Relaxed structures from a DFT study of atomic Si adsorbed on Si-terminated tetragonal MoSi2(112) precovered with 14.5 O per nm²

They can include metastable forms and reference structures, such as a clean host or a free molecule. Learned potentials proposed many of the starting structures, and made any amorphous part.

A slab (Mo24O18Si61), relaxed in rev-vdW-DF2 with the first 48 atoms held:
103
Lattice="12.8556 0 0 -3.222 9.6417 0 0 0 22.5" pbc="T T F"
Si 3.178 3.18 6
Si 9.606 3.18 6
Si -0.039 6.394 6
Si 6.389 6.394 6
Si 3.172 9.608 6
Si 9.6 9.608 6
Si 5.609 2.397 6.673
Si 12.036 2.397 6.673
Si 2.392 5.611 6.673
Si 8.82 5.611 6.673
Si -0.825 8.825 6.673
Si 5.603 8.825 6.673
Mo 1.581 1.583 7.321
Mo 8.009 1.583 7.321
Mo 4.793 4.797 7.321
Mo 11.22 4.797 7.321
Mo 1.576 8.011 7.321
Mo 8.004 8.011 7.321
Si 3.982 0.769 7.968
Si 10.41 0.769 7.968
Si 0.765 3.983 7.968
Si 7.193 3.983 7.968
Si 3.977 7.197 7.968
Si 10.404 7.197 7.968
Si 3.196 3.199 8.641
Si 9.624 3.199 8.641
Si -0.02 6.413 8.641
Si 6.407 6.413 8.641
Si 3.191 9.627 8.641
Si 9.619 9.627 8.641
Mo 5.597 2.385 9.289
Mo 12.024 2.385 9.289
Mo 2.38 5.599 9.289
Mo 8.808 5.599 9.289
Mo -0.836 8.813 9.289
Mo 5.591 8.813 9.289
Si 1.57 1.571 9.937
Si 7.997 1.571 9.937
Si 4.781 4.785 9.937
Si 11.209 4.785 9.937
Si 1.564 7.999 9.937
Si 7.992 7.999 9.937
Si 4 0.787 10.609
Si 10.428 0.787 10.609
Si 0.784 4.001 10.609
Si 7.212 4.001 10.609
Si 3.995 7.215 10.609
Si 10.423 7.215 10.609
Mo 3.195 3.195 11.175
Mo 9.59 3.166 11.215
Mo 0 6.412 11.164
Mo 6.381 6.416 11.236
Mo 12.84 0.001 11.272
Mo 3.169 9.605 11.258
Si 8.806 5.598 11.922
Si -0.722 8.758 11.89
Si 5.591 2.365 11.992
Si 2.385 5.518 11.97
Si 11.947 2.43 12.051
Si 5.578 8.809 12.064
Si 1.614 1.799 12.47
Si -1.56 4.932 12.544
Si 4.845 4.855 12.508
Si 1.669 7.933 12.533
Si 8.073 8.004 12.494
Si 8.075 1.597 12.646
Mo -2.37 7.283 13.077
Mo 10.482 0.74 13.215
Mo 3.991 0.847 13.179
Mo 0.752 4.034 13.165
Mo 7.211 4.023 13.229
Mo 3.964 7.145 13.225
O 1.077 8.425 14.097
Si -2.159 9.518 14.057
O 9.255 4.293 14.549
Si 2.193 5.734 14.535
O 8.967 7.027 14.513
Si 5.535 8.524 14.599
O -0.205 0.786 14.727
O 3.868 2.641 14.809
Si 9.898 2.707 14.769
Si 5.402 3.369 14.841
O 0.477 5.667 14.764
Si 5.996 0.389 14.88
O 3.862 8.688 14.905
O 2.486 0.319 14.988
Si 7.549 2.108 15.044
Si -0.092 2.465 15.038
Si 2.306 3.354 15.114
Si -0.969 6.559 15.124
O 5.685 6.943 15.07
O 6.583 9.591 15.118
Si 6.551 5.514 15.29
Si 9.245 5.736 15.447
Si 0.422 8.912 15.559
O 11.268 2.834 15.714
O 2.743 4.805 15.813
O 1.222 2.569 16.104
O 5.449 4.497 16.053
O 10.742 5.806 16.117
O 4.952 0.004 16.201
O -0.249 7.63 16.246
O 7.855 5.647 16.332

A slab (Mo24O18Si61), relaxed in rev-vdW-DF2 with the first 48 atoms held:
103
Lattice="12.8556 0 0 -3.222 9.6417 0 0 0 22.5" pbc="T T F"
Si 3.178 3.18 6
Si 9.606 3.18 6
Si -0.039 6.394 6
Si 6.389 6.394 6
Si 3.172 9.608 6
Si 9.6 9.608 6
Si 5.609 2.397 6.673
Si 12.036 2.397 6.673
Si 2.392 5.611 6.673
Si 8.82 5.611 6.673
Si -0.825 8.825 6.673
Si 5.603 8.825 6.673
Mo 1.581 1.583 7.321
Mo 8.009 1.583 7.321
Mo 4.793 4.797 7.321
Mo 11.22 4.797 7.321
Mo 1.576 8.011 7.321
Mo 8.004 8.011 7.321
Si 3.982 0.769 7.968
Si 10.41 0.769 7.968
Si 0.765 3.983 7.968
Si 7.193 3.983 7.968
Si 3.977 7.197 7.968
Si 10.404 7.197 7.968
Si 3.196 3.199 8.641
Si 9.624 3.199 8.641
Si -0.02 6.413 8.641
Si 6.407 6.413 8.641
Si 3.191 9.627 8.641
Si 9.619 9.627 8.641
Mo 5.597 2.385 9.289
Mo 12.024 2.385 9.289
Mo 2.38 5.599 9.289
Mo 8.808 5.599 9.289
Mo -0.836 8.813 9.289
Mo 5.591 8.813 9.289
Si 1.57 1.571 9.937
Si 7.997 1.571 9.937
Si 4.781 4.785 9.937
Si 11.209 4.785 9.937
Si 1.564 7.999 9.937
Si 7.992 7.999 9.937
Si 4 0.787 10.609
Si 10.428 0.787 10.609
Si 0.784 4.001 10.609
Si 7.212 4.001 10.609
Si 3.995 7.215 10.609
Si 10.423 7.215 10.609
Mo 3.196 3.216 11.159
Mo -0.032 6.425 11.18
Mo 6.381 6.423 11.213
Mo 9.617 9.594 11.201
Mo 3.183 9.604 11.256
Mo 9.627 3.17 11.356
Si -0.743 2.339 11.936
Si 2.374 5.584 11.918
Si 5.557 2.422 12
Si 8.758 5.613 11.968
Si -0.867 8.848 11.992
Si 5.649 8.751 12.076
Si 8.129 1.415 12.456
Si 1.731 1.709 12.511
Si -1.525 4.85 12.531
Si 4.824 4.892 12.522
Si 1.542 8.035 12.616
Si 8.085 7.964 12.617
Mo 0.811 4.007 13.081
Mo 10.674 0.7 13.188
Mo 4.044 0.907 13.173
Mo 7.13 4.028 13.186
Mo 3.894 7.207 13.225
Mo 10.46 7.155 13.164
Si 9.535 2.957 13.917
O 7.983 2.116 14.038
O 0.848 8.5 14.186
Si 2.309 5.698 14.513
O 12.543 0.74 14.556
O 0.6 5.618 14.589
Si 5.27 8.798 14.648
Si -0.237 2.44 14.718
Si -2.537 9.038 14.714
O 10.863 2.463 14.826
O 8.863 4.207 14.827
Si 6.353 5.834 14.845
O 3.8 2.675 14.873
O 9.779 0.002 15.019
Si 9.723 5.618 15.024
O 5.261 7.142 15.009
Si 2.225 3.317 15.101
Si 5.444 3.357 15.088
Si -0.796 6.368 15.122
Si 5.702 0.661 15.243
Si 8.413 7.494 15.239
O 3.782 9.227 15.187
O -1.209 9.611 15.563
Si 0.22 8.791 15.711
O 2.684 4.754 15.844
O 0.942 2.599 15.947
O 6.092 2.106 15.955
O 5.64 4.782 15.96
O 11.073 5.292 15.951
O -0.139 7.337 16.319
O 1.426 9.624 16.387

A slab (Mo24O18Si60), relaxed in rev-vdW-DF2 with the first 48 atoms held:
102
Lattice="12.8556 0 0 -3.222 9.6417 0 0 0 22.5" pbc="T T F"
Si 3.178 3.18 6
Si 9.606 3.18 6
Si -0.039 6.394 6
Si 6.389 6.394 6
Si 3.172 9.608 6
Si 9.6 9.608 6
Si 5.609 2.397 6.673
Si 12.036 2.397 6.673
Si 2.392 5.611 6.673
Si 8.82 5.611 6.673
Si -0.825 8.825 6.673
Si 5.603 8.825 6.673
Mo 1.581 1.583 7.321
Mo 8.009 1.583 7.321
Mo 4.793 4.797 7.321
Mo 11.22 4.797 7.321
Mo 1.576 8.011 7.321
Mo 8.004 8.011 7.321
Si 3.982 0.769 7.968
Si 10.41 0.769 7.968
Si 0.765 3.983 7.968
Si 7.193 3.983 7.968
Si 3.977 7.197 7.968
Si 10.404 7.197 7.968
Si 3.196 3.199 8.641
Si 9.624 3.199 8.641
Si -0.02 6.413 8.641
Si 6.407 6.413 8.641
Si 3.191 9.627 8.641
Si 9.619 9.627 8.641
Mo 5.597 2.385 9.289
Mo 12.024 2.385 9.289
Mo 2.38 5.599 9.289
Mo 8.808 5.599 9.289
Mo -0.836 8.813 9.289
Mo 5.591 8.813 9.289
Si 1.57 1.571 9.937
Si 7.997 1.571 9.937
Si 4.781 4.785 9.937
Si 11.209 4.785 9.937
Si 1.564 7.999 9.937
Si 7.992 7.999 9.937
Si 4 0.787 10.609
Si 10.428 0.787 10.609
Si 0.784 4.001 10.609
Si 7.212 4.001 10.609
Si 3.995 7.215 10.609
Si 10.423 7.215 10.609
Mo 3.187 3.209 11.169
Mo -0.009 6.402 11.161
Mo 6.388 6.424 11.236
Mo 9.614 3.175 11.323
Mo 3.174 9.606 11.274
Mo 9.615 9.627 11.261
Si 8.792 5.62 11.856
Si -0.724 8.748 11.889
Si 12.041 2.33 11.957
Si 2.374 5.541 11.958
Si 5.568 2.365 12.074
Si 5.566 8.808 12.108
Si 1.648 1.777 12.455
Si 4.829 4.885 12.534
Si 1.627 7.956 12.548
Si 8.062 1.611 12.633
Si -1.528 4.972 12.554
Si 8.038 7.928 12.659
Mo -2.369 7.273 13.027
Mo 0.753 4.024 13.119
Mo 3.943 0.84 13.209
Mo 7.133 4.045 13.2
Mo 10.479 0.73 13.286
Mo 3.906 7.156 13.257
Si 10.077 3.413 13.829
Si -2.172 9.465 14.001
O 1.113 8.42 14.152
O 8.697 7.167 14.3
Si 2.122 5.711 14.576
O 12.615 0.709 14.662
O 8.899 4.307 14.657
Si 5.363 8.65 14.675
Si -0.158 2.399 14.804
O 3.795 2.601 14.763
O 0.386 5.62 14.761
O 2.429 0.276 14.967
O 10.992 2.639 15.022
Si 5.487 3.075 14.955
O 6.688 9.469 15.046
Si 2.255 3.32 15.08
Si -1.077 6.553 15.059
O 5.34 6.998 15.11
Si 5.797 0.692 15.19
Si 6.265 5.532 15.221
O 3.923 9.321 15.183
Si 8.956 5.881 15.33
Si 0.344 8.858 15.569
O 2.662 4.75 15.838
O 1.048 2.565 15.99
O 10.466 5.94 15.975
O 5.418 4.355 16.05
O 7.584 5.899 16.213
O -0.362 7.574 16.221
O 1.542 9.632 16.352
